Relaxed structures from a DFT study of an adlayer of CH3O on N/Ti-terminated TiN(100)

They can include metastable forms and reference structures, such as a clean host or a free molecule. Learned potentials proposed many of the starting structures, and made any amorphous part.

A slab (C7H21N48O7Ti48), relaxed in rev-vdW-DF2 with the first 48 atoms held:
131
Lattice="10.7848 0 0 -4.148 9.9552 0 0 0 25" pbc="T T F"
N 0.01 0 6
Ti 2.084 0.415 6
N 4.158 0.83 6
Ti 6.232 1.244 6
N 8.306 1.659 6
Ti -0.405 2.074 6
N 1.669 2.489 6
Ti 3.743 2.904 6
N 5.817 3.318 6
Ti 7.891 3.733 6
N -0.82 4.148 6
Ti 1.254 4.563 6
N 3.328 4.978 6
Ti 5.402 5.392 6
N 7.476 5.807 6
Ti -1.234 6.222 6
N 0.84 6.637 6
Ti 2.914 7.052 6
N 4.988 7.466 6
Ti 7.062 7.881 6
N -1.649 8.296 6
Ti 0.425 8.711 6
N 2.499 9.126 6
Ti 4.573 9.54 6
Ti 0.01 0 8.115
N 2.084 0.415 8.115
Ti 4.158 0.83 8.115
N 6.232 1.244 8.115
Ti 8.306 1.659 8.115
N -0.405 2.074 8.115
Ti 1.669 2.489 8.115
N 3.743 2.904 8.115
Ti 5.817 3.318 8.115
N 7.891 3.733 8.115
Ti -0.82 4.148 8.115
N 1.254 4.563 8.115
Ti 3.328 4.978 8.115
N 5.402 5.392 8.115
Ti 7.476 5.807 8.115
N -1.234 6.222 8.115
Ti 0.84 6.637 8.115
N 2.914 7.052 8.115
Ti 4.988 7.466 8.115
N 7.062 7.881 8.115
Ti -1.649 8.296 8.115
N 0.425 8.711 8.115
Ti 2.499 9.126 8.115
N 4.573 9.54 8.115
N 0.01 0.007 10.241
Ti 2.076 0.415 10.212
N 4.165 0.825 10.241
Ti 6.261 1.289 10.207
Ti -0.408 2.1 10.218
Ti 3.741 2.909 10.211
Ti 7.901 3.703 10.219
Ti 1.229 4.564 10.219
N 3.322 4.976 10.241
Ti 5.402 5.386 10.21
N 7.483 5.802 10.25
Ti -1.206 6.226 10.221
Ti 2.919 7.045 10.211
Ti 7.062 7.883 10.211
Ti 0.39 8.669 10.207
N 2.492 9.13 10.243
Ti 4.583 9.54 10.212
N 8.314 1.656 10.272
N 1.669 2.492 10.261
N 5.819 3.321 10.266
N -0.823 4.152 10.277
N 0.844 6.634 10.275
N 4.988 7.465 10.258
N -1.655 8.293 10.265
Ti 4.153 0.832 12.202
Ti 3.336 4.981 12.207
Ti 7.464 5.81 12.21
Ti 2.507 9.121 12.202
Ti -4.138 9.949 12.21
N 2.087 0.416 12.294
N 6.22 1.228 12.317
N -0.399 2.061 12.314
N 3.738 2.902 12.31
N 7.879 3.74 12.306
N 1.275 4.561 12.313
N 5.401 5.395 12.309
N -1.252 6.234 12.305
N 2.932 7.057 12.309
N 7.059 7.879 12.328
N 0.435 8.727 12.32
N 4.572 9.528 12.3
Ti -0.812 4.147 12.543
Ti 8.311 1.653 12.55
Ti 1.684 2.489 12.566
Ti 5.82 3.311 12.557
Ti 0.844 6.651 12.564
Ti 4.984 7.466 12.595
Ti -1.657 8.297 12.552
O -0.965 4.232 14.349
O 8.216 1.49 14.369
O 1.617 2.364 14.387
O 5.672 3.382 14.378
O 0.964 6.607 14.367
O 5.07 7.49 14.411
O -1.586 8.446 14.383
H 3.374 0.292 15.02
H 3.363 9.608 15.022
H 0.816 0.602 15.128
H 7.914 4.389 15.125
H 4.607 4.997 15.112
H 3.788 3.399 15.238
H -1.859 5.895 15.182
H 6.936 7.892 15.22
C 7.463 0.735 15.273
H 6.408 1.065 15.262
C 0.813 1.694 15.326
H -0.224 2.064 15.275
C 4.763 3.917 15.304
C -1.85 4.791 15.28
H 1.51 4.853 15.306
H 0.252 8.78 15.26
C -0.783 9.166 15.278
C 1.533 5.946 15.462
C 5.886 7.731 15.527
H 2.579 6.278 15.602
H 5.532 8.625 16.071
H 5.847 6.87 16.219
H 7.859 0.86 16.297
H 1.212 1.852 16.344
H 5.157 3.803 16.331
H -1.531 4.535 16.307
H -1.18 9.075 16.305
H 0.966 6.184 16.381

A slab (C7H21N48O7Ti48), relaxed in rev-vdW-DF2 with the first 48 atoms held:
131
Lattice="10.7848 0 0 -4.148 9.9552 0 0 0 25" pbc="T T F"
N 0.01 0 6
Ti 2.084 0.415 6
N 4.158 0.83 6
Ti 6.232 1.244 6
N 8.306 1.659 6
Ti -0.405 2.074 6
N 1.669 2.489 6
Ti 3.743 2.904 6
N 5.817 3.318 6
Ti 7.891 3.733 6
N -0.82 4.148 6
Ti 1.254 4.563 6
N 3.328 4.978 6
Ti 5.402 5.392 6
N 7.476 5.807 6
Ti -1.234 6.222 6
N 0.84 6.637 6
Ti 2.914 7.052 6
N 4.988 7.466 6
Ti 7.062 7.881 6
N -1.649 8.296 6
Ti 0.425 8.711 6
N 2.499 9.126 6
Ti 4.573 9.54 6
Ti 0.01 0 8.115
N 2.084 0.415 8.115
Ti 4.158 0.83 8.115
N 6.232 1.244 8.115
Ti 8.306 1.659 8.115
N -0.405 2.074 8.115
Ti 1.669 2.489 8.115
N 3.743 2.904 8.115
Ti 5.817 3.318 8.115
N 7.891 3.733 8.115
Ti -0.82 4.148 8.115
N 1.254 4.563 8.115
Ti 3.328 4.978 8.115
N 5.402 5.392 8.115
Ti 7.476 5.807 8.115
N -1.234 6.222 8.115
Ti 0.84 6.637 8.115
N 2.914 7.052 8.115
Ti 4.988 7.466 8.115
N 7.062 7.881 8.115
Ti -1.649 8.296 8.115
N 0.425 8.711 8.115
Ti 2.499 9.126 8.115
N 4.573 9.54 8.115
N 0.003 0.005 10.25
Ti 2.085 0.421 10.21
N 4.164 0.831 10.241
Ti 6.257 1.243 10.219
Ti -0.415 2.104 10.22
Ti 3.745 2.897 10.211
Ti 7.894 3.707 10.218
Ti 1.225 4.518 10.207
N 3.321 4.982 10.241
Ti 5.41 5.391 10.212
N 7.477 5.8 10.241
Ti -1.245 6.223 10.213
N 0.846 6.632 10.243
Ti 2.949 7.093 10.207
Ti 7.061 7.88 10.211
Ti 0.419 8.717 10.211
Ti 4.544 9.536 10.221
N 8.309 1.655 10.277
N 1.667 2.486 10.266
N 5.818 3.315 10.261
N -0.827 4.151 10.272
N 4.994 7.469 10.265
N -1.65 8.297 10.258
N 2.494 9.128 10.275
Ti 4.15 0.825 12.207
Ti 3.333 4.975 12.202
Ti 7.476 5.813 12.21
Ti 0.831 6.641 12.202
Ti -4.126 9.952 12.21
N 2.085 0.412 12.309
N 6.211 1.246 12.313
N -0.393 2.067 12.306
N 3.748 2.905 12.31
N 7.885 3.746 12.315
N 1.266 4.578 12.317
N 5.399 5.39 12.294
N -1.233 6.234 12.3
N 2.904 7.035 12.32
N 7.064 7.883 12.328
N 0.407 8.705 12.309
N 4.59 9.528 12.305
Ti 8.299 1.66 12.543
Ti 1.666 2.495 12.558
Ti 5.802 3.317 12.566
Ti -0.825 4.154 12.55
Ti 4.995 7.465 12.552
Ti -1.645 8.296 12.595
Ti 2.494 9.111 12.562
O 8.45 1.574 14.349
O 1.811 2.424 14.379
O 5.868 3.441 14.387
O -0.728 4.318 14.369
O 4.924 7.317 14.383
O -1.731 8.268 14.412
O 2.374 9.155 14.367
H 4.113 5.515 15.021
H -0.007 6.149 15.02
H 2.85 0.799 15.127
H -0.433 1.408 15.131
H 6.665 5.203 15.133
H 3.692 2.387 15.245
H 7.187 7.882 15.227
H 5.186 9.861 15.182
H 5.963 0.954 15.296
C 9.33 1.009 15.282
C 2.709 1.883 15.311
H 7.71 3.743 15.274
C 6.672 4.111 15.327
H 1.085 4.729 15.259
C 0.032 5.066 15.271
C 4.122 6.597 15.278
H 3.087 6.983 15.26
C -2.54 7.998 15.526
C 1.786 9.816 15.452
H 0.736 9.486 15.572
H -2.207 7.068 16.022
H 9.007 1.264 16.308
H 2.313 2.01 16.335
H 6.274 3.948 16.345
H -0.363 4.946 16.296
H 4.519 6.689 16.306
H -2.464 8.823 16.258
H 2.335 9.576 16.381

A slab (C7H21N48O7Ti48), relaxed in rev-vdW-DF2 with the first 48 atoms held:
131
Lattice="10.7848 0 0 -4.148 9.9552 0 0 0 25" pbc="T T F"
N 0.01 0 6
Ti 2.084 0.415 6
N 4.158 0.83 6
Ti 6.232 1.244 6
N 8.306 1.659 6
Ti -0.405 2.074 6
N 1.669 2.489 6
Ti 3.743 2.904 6
N 5.817 3.318 6
Ti 7.891 3.733 6
N -0.82 4.148 6
Ti 1.254 4.563 6
N 3.328 4.978 6
Ti 5.402 5.392 6
N 7.476 5.807 6
Ti -1.234 6.222 6
N 0.84 6.637 6
Ti 2.914 7.052 6
N 4.988 7.466 6
Ti 7.062 7.881 6
N -1.649 8.296 6
Ti 0.425 8.711 6
N 2.499 9.126 6
Ti 4.573 9.54 6
Ti 0.01 0 8.115
N 2.084 0.415 8.115
Ti 4.158 0.83 8.115
N 6.232 1.244 8.115
Ti 8.306 1.659 8.115
N -0.405 2.074 8.115
Ti 1.669 2.489 8.115
N 3.743 2.904 8.115
Ti 5.817 3.318 8.115
N 7.891 3.733 8.115
Ti -0.82 4.148 8.115
N 1.254 4.563 8.115
Ti 3.328 4.978 8.115
N 5.402 5.392 8.115
Ti 7.476 5.807 8.115
N -1.234 6.222 8.115
Ti 0.84 6.637 8.115
N 2.914 7.052 8.115
Ti 4.988 7.466 8.115
N 7.062 7.881 8.115
Ti -1.649 8.296 8.115
N 0.425 8.711 8.115
Ti 2.499 9.126 8.115
N 4.573 9.54 8.115
N 0.01 0.007 10.241
Ti 2.076 0.416 10.212
N 4.165 0.825 10.241
Ti 6.261 1.289 10.207
Ti -0.408 2.1 10.218
Ti 3.741 2.909 10.211
Ti 7.901 3.703 10.219
Ti 1.229 4.564 10.219
N 3.322 4.976 10.241
Ti 5.402 5.386 10.21
N 7.483 5.802 10.25
Ti -1.206 6.226 10.221
Ti 2.919 7.045 10.211
Ti 7.062 7.883 10.211
Ti 0.39 8.669 10.207
N 2.492 9.13 10.243
Ti 4.583 9.54 10.212
N 8.314 1.656 10.272
N 1.669 2.492 10.261
N 5.819 3.321 10.266
N -0.823 4.152 10.277
N 0.844 6.634 10.275
N 4.988 7.465 10.258
N -1.655 8.293 10.265
Ti 4.153 0.832 12.202
Ti 3.336 4.981 12.207
Ti 7.464 5.81 12.21
Ti 2.507 9.121 12.202
Ti -4.138 9.949 12.21
N 2.087 0.416 12.294
N 6.22 1.229 12.317
N -0.399 2.061 12.315
N 3.738 2.902 12.31
N 7.879 3.74 12.306
N 1.275 4.561 12.313
N 5.401 5.395 12.309
N -1.252 6.234 12.305
N 2.932 7.057 12.309
N 7.059 7.878 12.328
N 0.435 8.727 12.32
N 4.572 9.528 12.3
Ti -0.812 4.147 12.543
Ti 8.312 1.653 12.55
Ti 1.684 2.489 12.566
Ti 5.82 3.311 12.557
Ti 0.844 6.651 12.564
Ti 4.984 7.466 12.595
Ti -1.657 8.297 12.552
O -0.965 4.232 14.349
O 8.215 1.489 14.369
O 1.617 2.364 14.388
O 5.673 3.383 14.378
O 0.964 6.606 14.367
O 5.07 7.491 14.412
O -1.587 8.444 14.383
H 3.371 0.29 15.026
H 3.352 9.608 15.016
H 0.816 0.602 15.129
H 7.915 4.389 15.127
H 4.616 5.002 15.115
H 3.789 3.408 15.239
H -1.858 5.895 15.182
H 6.938 7.873 15.226
C 7.458 0.735 15.269
H 6.403 1.07 15.259
C 0.813 1.694 15.326
H -0.224 2.065 15.276
C 4.767 3.921 15.305
C -1.85 4.791 15.281
H 1.509 4.852 15.306
H 0.25 8.777 15.262
C -0.786 9.163 15.281
C 1.535 5.946 15.462
C 5.882 7.743 15.527
H 2.583 6.276 15.598
H 5.545 8.66 16.044
H 5.817 6.902 16.242
H 7.853 0.855 16.295
H 1.213 1.853 16.344
H 5.16 3.803 16.331
H -1.529 4.536 16.307
H -1.183 9.068 16.308
H 0.971 6.185 16.382

A slab (C7H21N48O7Ti48), relaxed in rev-vdW-DF2 with the first 48 atoms held:
131
Lattice="10.7848 0 0 -4.148 9.9552 0 0 0 25" pbc="T T F"
N 0.01 0 6
Ti 2.084 0.415 6
N 4.158 0.83 6
Ti 6.232 1.244 6
N 8.306 1.659 6
Ti -0.405 2.074 6
N 1.669 2.489 6
Ti 3.743 2.904 6
N 5.817 3.318 6
Ti 7.891 3.733 6
N -0.82 4.148 6
Ti 1.254 4.563 6
N 3.328 4.978 6
Ti 5.402 5.392 6
N 7.476 5.807 6
Ti -1.234 6.222 6
N 0.84 6.637 6
Ti 2.914 7.052 6
N 4.988 7.466 6
Ti 7.062 7.881 6
N -1.649 8.296 6
Ti 0.425 8.711 6
N 2.499 9.126 6
Ti 4.573 9.54 6
Ti 0.01 0 8.115
N 2.084 0.415 8.115
Ti 4.158 0.83 8.115
N 6.232 1.244 8.115
Ti 8.306 1.659 8.115
N -0.405 2.074 8.115
Ti 1.669 2.489 8.115
N 3.743 2.904 8.115
Ti 5.817 3.318 8.115
N 7.891 3.733 8.115
Ti -0.82 4.148 8.115
N 1.254 4.563 8.115
Ti 3.328 4.978 8.115
N 5.402 5.392 8.115
Ti 7.476 5.807 8.115
N -1.234 6.222 8.115
Ti 0.84 6.637 8.115
N 2.914 7.052 8.115
Ti 4.988 7.466 8.115
N 7.062 7.881 8.115
Ti -1.649 8.296 8.115
N 0.425 8.711 8.115
Ti 2.499 9.126 8.115
N 4.573 9.54 8.115
Ti 2.083 0.408 10.21
N 4.164 0.824 10.25
Ti 6.261 1.249 10.221
Ti -0.4 2.068 10.211
Ti 3.744 2.905 10.211
Ti 7.856 3.691 10.207
N -0.826 4.153 10.242
Ti 1.264 4.562 10.212
N 3.328 4.984 10.241
Ti 5.395 5.393 10.212
N 7.484 5.803 10.241
Ti -1.205 6.267 10.207
Ti 2.91 7.078 10.218
Ti 7.059 7.887 10.211
Ti 0.435 8.681 10.219
Ti 4.547 9.541 10.219
N -4.144 9.954 10.241
N 8.31 1.656 10.275
N 1.67 2.487 10.258
N 5.811 3.315 10.265
N 0.847 6.634 10.272
N 4.987 7.469 10.261
N -1.647 8.299 10.266
N 2.496 9.13 10.277
Ti 0.017 0.004 12.207
Ti 4.146 0.833 12.21
Ti -0.811 4.143 12.202
Ti 3.329 4.972 12.21
Ti 7.471 5.809 12.202
N 2.083 0.417 12.309
N 6.215 1.256 12.305
N -0.387 2.08 12.309
N 3.741 2.901 12.328
N 7.901 3.75 12.32
N 1.253 4.551 12.3
N 5.405 5.394 12.294
N -1.246 6.206 12.317
N 2.92 7.039 12.314
N 7.056 7.879 12.31
N 0.413 8.717 12.306
N 4.593 9.539 12.313
Ti 2.506 9.125 12.543
Ti 8.311 1.674 12.563
Ti 1.665 2.489 12.595
Ti 5.809 3.319 12.552
Ti 0.845 6.631 12.55
Ti 5.002 7.467 12.566
Ti -1.646 8.289 12.557
O 2.353 9.21 14.349
O 8.43 1.629 14.367
O 1.752 2.513 14.411
O 5.88 3.468 14.383
O 0.748 6.466 14.369
O 4.935 7.342 14.387
O -1.794 8.36 14.379
H 0.031 4.632 15.016
H 6.69 5.27 15.02
H 1.294 0.021 15.116
H 4.133 5.581 15.13
H 0.446 9.374 15.121
H 5.614 0.919 15.185
H 3.62 2.893 15.226
H 7.108 8.38 15.242
H 7.717 3.803 15.26
C 6.682 4.188 15.278
C -0.009 5.714 15.27
H -1.063 6.051 15.261
C 4.131 6.673 15.327
H 3.093 7.044 15.276
C -2.7 8.896 15.306
C 1.469 9.771 15.28
H 4.828 9.829 15.304
C 9.002 0.968 15.46
C 2.564 2.763 15.527
H 10.049 1.298 15.597
H 2.227 3.68 16.045
H 2.498 1.922 16.241
H 6.286 4.096 16.305
H 0.388 5.832 16.295
H 4.53 6.832 16.345
H -2.305 8.78 16.332
H 1.784 9.51 16.306
H 8.439 1.206 16.381

A slab (C9H27N48O9Ti48), relaxed in rev-vdW-DF2 with the first 48 atoms held:
141
Lattice="10.7848 0 0 -4.148 9.9552 0 0 0 25" pbc="T T F"
N 0.01 0 6
Ti 2.084 0.415 6
N 4.158 0.83 6
Ti 6.232 1.244 6
N 8.306 1.659 6
Ti -0.405 2.074 6
N 1.669 2.489 6
Ti 3.743 2.904 6
N 5.817 3.318 6
Ti 7.891 3.733 6
N -0.82 4.148 6
Ti 1.254 4.563 6
N 3.328 4.978 6
Ti 5.402 5.392 6
N 7.476 5.807 6
Ti -1.234 6.222 6
N 0.84 6.637 6
Ti 2.914 7.052 6
N 4.988 7.466 6
Ti 7.062 7.881 6
N -1.649 8.296 6
Ti 0.425 8.711 6
N 2.499 9.126 6
Ti 4.573 9.54 6
Ti 0.01 0 8.115
N 2.084 0.415 8.115
Ti 4.158 0.83 8.115
N 6.232 1.244 8.115
Ti 8.306 1.659 8.115
N -0.405 2.074 8.115
Ti 1.669 2.489 8.115
N 3.743 2.904 8.115
Ti 5.817 3.318 8.115
N 7.891 3.733 8.115
Ti -0.82 4.148 8.115
N 1.254 4.563 8.115
Ti 3.328 4.978 8.115
N 5.402 5.392 8.115
Ti 7.476 5.807 8.115
N -1.234 6.222 8.115
Ti 0.84 6.637 8.115
N 2.914 7.052 8.115
Ti 4.988 7.466 8.115
N 7.062 7.881 8.115
Ti -1.649 8.296 8.115
N 0.425 8.711 8.115
Ti 2.499 9.126 8.115
N 4.573 9.54 8.115
Ti 2.045 0.415 10.208
N 4.157 0.837 10.248
Ti 6.269 1.257 10.21
Ti -0.41 2.076 10.23
Ti 3.734 2.942 10.214
Ti 7.894 3.729 10.23
Ti 1.261 4.528 10.215
Ti 5.417 5.357 10.208
Ti -1.27 6.215 10.215
N 0.833 6.628 10.242
Ti 2.912 7.047 10.2
N 4.994 7.469 10.248
Ti 7.1 7.888 10.214
Ti 0.421 8.708 10.2
Ti 4.569 9.58 10.21
N 0.005 0 10.271
N 8.31 1.666 10.282
N 1.668 2.485 10.272
N 5.819 3.314 10.271
N -0.82 4.148 10.272
N 3.329 4.982 10.269
N 7.473 5.805 10.272
N -1.646 8.298 10.269
N 2.499 9.127 10.26
Ti 4.16 0.82 12.194
Ti 0.845 6.646 12.195
Ti 4.978 7.465 12.194
N 2.098 0.415 12.292
N 6.213 1.228 12.283
N -0.402 2.077 12.292
N 3.741 2.894 12.282
N 7.891 3.738 12.292
N 1.261 4.579 12.282
N 5.396 5.406 12.291
N -1.223 6.235 12.282
N 2.912 7.057 12.288
N 7.052 7.876 12.282
N 0.43 8.712 12.289
N 4.564 9.518 12.284
Ti 0.018 0.004 12.52
Ti 5.817 3.328 12.52
Ti -0.825 4.141 12.525
Ti 8.301 1.654 12.567
Ti 1.68 2.486 12.576
Ti 3.323 4.991 12.564
Ti 7.468 5.817 12.575
Ti -1.637 8.297 12.563
Ti 2.492 9.116 12.561
O 8.303 1.66 14.344
O 5.693 3.145 14.347
O 6.53 9.776 14.345
O 1.68 2.439 14.366
O -0.689 4.348 14.35
O 3.342 5.087 14.366
O 7.424 5.799 14.364
O -1.558 8.354 14.366
O 2.436 9.033 14.38
H 1.055 5.348 14.824
H -0.463 6.346 14.821
H 5.583 1.158 14.892
H 4.012 2.059 14.86
H 6.181 7.812 14.886
H 4.739 8.908 14.888
C 5.093 2.128 15.098
C -0.027 5.357 15.063
C 5.821 8.839 15.106
H 1.454 7.591 15.491
C 2.072 8.499 15.613
C 8.356 1.772 15.724
C 1.368 2.336 15.716
C 3.762 5.355 15.662
C 7.465 5.481 15.716
H 4.386 6.268 15.695
C -1.469 8.87 15.652
H -0.877 9.804 15.666
H 8.34 4.846 15.927
H 1.084 1.298 15.957
H 0.518 2.994 15.959
H 6.555 4.927 16.001
H -2.474 9.098 16.046
H 9.406 1.833 16.059
H 7.821 2.68 16.05
H 4.363 4.517 16.053
H 7.882 0.893 16.197
H 5.188 2.336 16.183
H -0.132 5.2 16.155
H 2.969 8.228 16.2
H 5.965 9.024 16.188
H 1.491 9.235 16.199
H 2.238 2.63 16.334
H 2.891 5.504 16.327
H 7.533 6.404 16.323
H -0.984 8.14 16.328

A slab (C9H27N48O9Ti48), relaxed in rev-vdW-DF2 with the first 48 atoms held:
141
Lattice="10.7848 0 0 -4.148 9.9552 0 0 0 25" pbc="T T F"
N 0.01 0 6
Ti 2.084 0.415 6
N 4.158 0.83 6
Ti 6.232 1.244 6
N 8.306 1.659 6
Ti -0.405 2.074 6
N 1.669 2.489 6
Ti 3.743 2.904 6
N 5.817 3.318 6
Ti 7.891 3.733 6
N -0.82 4.148 6
Ti 1.254 4.563 6
N 3.328 4.978 6
Ti 5.402 5.392 6
N 7.476 5.807 6
Ti -1.234 6.222 6
N 0.84 6.637 6
Ti 2.914 7.052 6
N 4.988 7.466 6
Ti 7.062 7.881 6
N -1.649 8.296 6
Ti 0.425 8.711 6
N 2.499 9.126 6
Ti 4.573 9.54 6
Ti 0.01 0 8.115
N 2.084 0.415 8.115
Ti 4.158 0.83 8.115
N 6.232 1.244 8.115
Ti 8.306 1.659 8.115
N -0.405 2.074 8.115
Ti 1.669 2.489 8.115
N 3.743 2.904 8.115
Ti 5.817 3.318 8.115
N 7.891 3.733 8.115
Ti -0.82 4.148 8.115
N 1.254 4.563 8.115
Ti 3.328 4.978 8.115
N 5.402 5.392 8.115
Ti 7.476 5.807 8.115
N -1.234 6.222 8.115
Ti 0.84 6.637 8.115
N 2.914 7.052 8.115
Ti 4.988 7.466 8.115
N 7.062 7.881 8.115
Ti -1.649 8.296 8.115
N 0.425 8.711 8.115
Ti 2.499 9.126 8.115
N 4.573 9.54 8.115
Ti 2.093 0.377 10.214
Ti 6.237 1.243 10.23
Ti -0.443 2.062 10.21
N 1.67 2.482 10.248
Ti 3.782 2.904 10.208
Ti 7.894 3.694 10.21
Ti 1.258 4.566 10.2
Ti 5.364 5.386 10.214
N 7.47 5.805 10.248
Ti -1.233 6.227 10.2
N 0.846 6.646 10.242
Ti 2.949 7.058 10.215
Ti 7.047 7.917 10.208
Ti 0.417 8.746 10.215
Ti 4.569 9.544 10.23
N 0.008 0.004 10.271
N 4.159 0.833 10.272
N 8.302 1.652 10.282
N 5.822 3.318 10.271
N -0.821 4.147 10.26
N 3.325 4.975 10.269
N 4.991 7.469 10.272
N -1.65 8.292 10.269
N 2.499 9.126 10.272
Ti 1.667 2.499 12.194
Ti 7.486 5.809 12.194
Ti 0.833 6.628 12.195
N 2.086 0.425 12.282
N 6.228 1.242 12.292
N -0.387 2.09 12.284
N 3.728 2.904 12.292
N 7.899 3.756 12.284
N 1.249 4.562 12.289
N 5.411 5.398 12.282
N -1.233 6.217 12.289
N 2.901 7.039 12.282
N 7.067 7.867 12.292
N 0.418 8.694 12.282
N 4.572 9.536 12.292
Ti 5.809 3.314 12.521
Ti 2.503 9.132 12.524
Ti -4.139 9.946 12.521
Ti 4.147 0.834 12.575
Ti 8.31 1.664 12.567
Ti -0.814 4.157 12.561
Ti 3.316 4.978 12.562
Ti 4.996 7.458 12.575
Ti -1.644 8.285 12.562
O 0.131 0.172 14.347
O 8.308 1.662 14.344
O 5.93 3.496 14.347
O 2.366 8.926 14.349
O 4.149 0.881 14.364
O -0.758 4.239 14.38
O 3.237 4.923 14.366
O 5.038 7.478 14.364
O -1.665 8.19 14.366
H 2.128 6.931 14.828
H 0.616 7.937 14.826
H 1.829 1.209 14.899
H 0.288 2.16 14.88
H 7.705 4.405 14.88
H 6.235 5.463 14.899
C 0.741 1.176 15.108
C 6.622 4.445 15.108
C 1.698 7.923 15.066
H 0.211 5.69 15.49
C 3.139 4.4 15.649
C -0.399 4.777 15.613
H -2.749 6.994 15.649
C -2.109 7.897 15.648
C 4.473 0.956 15.714
C 8.259 1.588 15.726
H 2.553 3.462 15.651
C 4.985 7.808 15.714
H 5.405 0.402 15.907
H 4.111 8.45 15.909
H 4.626 2.008 16.007
H 5.894 8.36 16.003
H 8.708 0.641 16.072
H 7.213 1.639 16.072
H 4.141 4.177 16.051
H -2.703 8.735 16.051
H 0.606 0.982 16.19
H 8.821 2.429 16.173
H 0.188 4.047 16.2
H 6.495 4.246 16.19
H -1.298 5.041 16.2
H 1.803 8.085 16.156
H 3.661 0.522 16.326
H 2.642 5.123 16.323
H 4.904 6.891 16.328
H -1.251 7.717 16.323

A slab (C9H27N48O9Ti48), relaxed in rev-vdW-DF2 with the first 48 atoms held:
141
Lattice="10.7848 0 0 -4.148 9.9552 0 0 0 25" pbc="T T F"
N 0.01 0 6
Ti 2.084 0.415 6
N 4.158 0.83 6
Ti 6.232 1.244 6
N 8.306 1.659 6
Ti -0.405 2.074 6
N 1.669 2.489 6
Ti 3.743 2.904 6
N 5.817 3.318 6
Ti 7.891 3.733 6
N -0.82 4.148 6
Ti 1.254 4.563 6
N 3.328 4.978 6
Ti 5.402 5.392 6
N 7.476 5.807 6
Ti -1.234 6.222 6
N 0.84 6.637 6
Ti 2.914 7.052 6
N 4.988 7.466 6
Ti 7.062 7.881 6
N -1.649 8.296 6
Ti 0.425 8.711 6
N 2.499 9.126 6
Ti 4.573 9.54 6
Ti 0.01 0 8.115
N 2.084 0.415 8.115
Ti 4.158 0.83 8.115
N 6.232 1.244 8.115
Ti 8.306 1.659 8.115
N -0.405 2.074 8.115
Ti 1.669 2.489 8.115
N 3.743 2.904 8.115
Ti 5.817 3.318 8.115
N 7.891 3.733 8.115
Ti -0.82 4.148 8.115
N 1.254 4.563 8.115
Ti 3.328 4.978 8.115
N 5.402 5.392 8.115
Ti 7.476 5.807 8.115
N -1.234 6.222 8.115
Ti 0.84 6.637 8.115
N 2.914 7.052 8.115
Ti 4.988 7.466 8.115
N 7.062 7.881 8.115
Ti -1.649 8.296 8.115
N 0.425 8.711 8.115
Ti 2.499 9.126 8.115
N 4.573 9.54 8.115
Ti 2.094 0.377 10.214
Ti 6.237 1.243 10.231
Ti -0.443 2.063 10.211
N 1.669 2.482 10.248
Ti 3.781 2.903 10.209
Ti 7.895 3.694 10.211
Ti 1.258 4.565 10.2
Ti 5.364 5.386 10.214
N 7.47 5.805 10.248
Ti -1.233 6.227 10.199
N 0.846 6.646 10.241
Ti 2.949 7.059 10.214
Ti 7.047 7.916 10.208
Ti 0.417 8.746 10.214
Ti 4.569 9.545 10.231
N 0.008 0.004 10.272
N 4.159 0.833 10.272
N 8.301 1.653 10.282
N 5.822 3.318 10.272
N -0.821 4.147 10.26
N 3.325 4.975 10.268
N 4.991 7.469 10.272
N -1.65 8.292 10.268
N 2.499 9.126 10.272
Ti 1.666 2.499 12.195
Ti 7.485 5.809 12.195
Ti 0.834 6.628 12.195
N 2.086 0.423 12.278
N 6.227 1.242 12.295
N -0.389 2.092 12.284
N 3.729 2.902 12.29
N 7.901 3.755 12.286
N 1.249 4.562 12.289
N 5.411 5.398 12.281
N -1.233 6.218 12.285
N 2.901 7.038 12.283
N 7.067 7.868 12.293
N 0.418 8.695 12.281
N 4.573 9.536 12.291
Ti 5.808 3.314 12.517
Ti 2.501 9.134 12.524
Ti -4.136 9.943 12.514
Ti 4.143 0.833 12.577
Ti 8.313 1.665 12.571
Ti -0.813 4.16 12.563
Ti 3.316 4.977 12.561
Ti 4.994 7.458 12.576
Ti -1.643 8.281 12.566
O 0.15 0.185 14.343
O 5.933 3.502 14.344
O 2.36 8.924 14.349
O 4.128 0.882 14.367
O 8.303 1.636 14.351
O -0.754 4.252 14.379
O 3.236 4.913 14.364
O 5.038 7.48 14.364
O -1.655 8.187 14.366
H 1.768 1.415 14.731
H 6.354 5.474 14.808
H 0.665 7.826 14.789
H 0.13 2.166 14.918
H 7.732 4.308 14.949
H 2.24 6.927 14.863
C 0.719 1.243 15.06
C 6.646 4.442 15.098
C 1.739 7.893 15.064
H 0.38 5.523 15.549
C 3.155 4.351 15.633
C -0.416 4.761 15.629
C 4.398 1 15.724
C 8.175 1.373 15.709
H 2.335 3.611 15.684
C 5.042 7.797 15.718
C -2.045 7.983 15.681
H -2.732 7.119 15.76
H 7.26 0.786 15.892
H 5.17 1.772 15.885
H 4.099 3.84 15.882
H 4.142 8.379 15.973
H 5.928 8.408 15.958
H 4.759 0.041 16.132
H 9.042 0.79 16.063
H 0.753 1.01 16.143
H -1.295 5.224 16.113
H -2.57 8.871 16.072
H 6.422 4.327 16.177
H 1.792 8.084 16.154
H 3.483 1.288 16.276
H 8.123 2.319 16.278
H -0.052 3.952 16.291
H 5.058 6.873 16.326
H -1.164 7.787 16.321
H 2.957 5.136 16.389
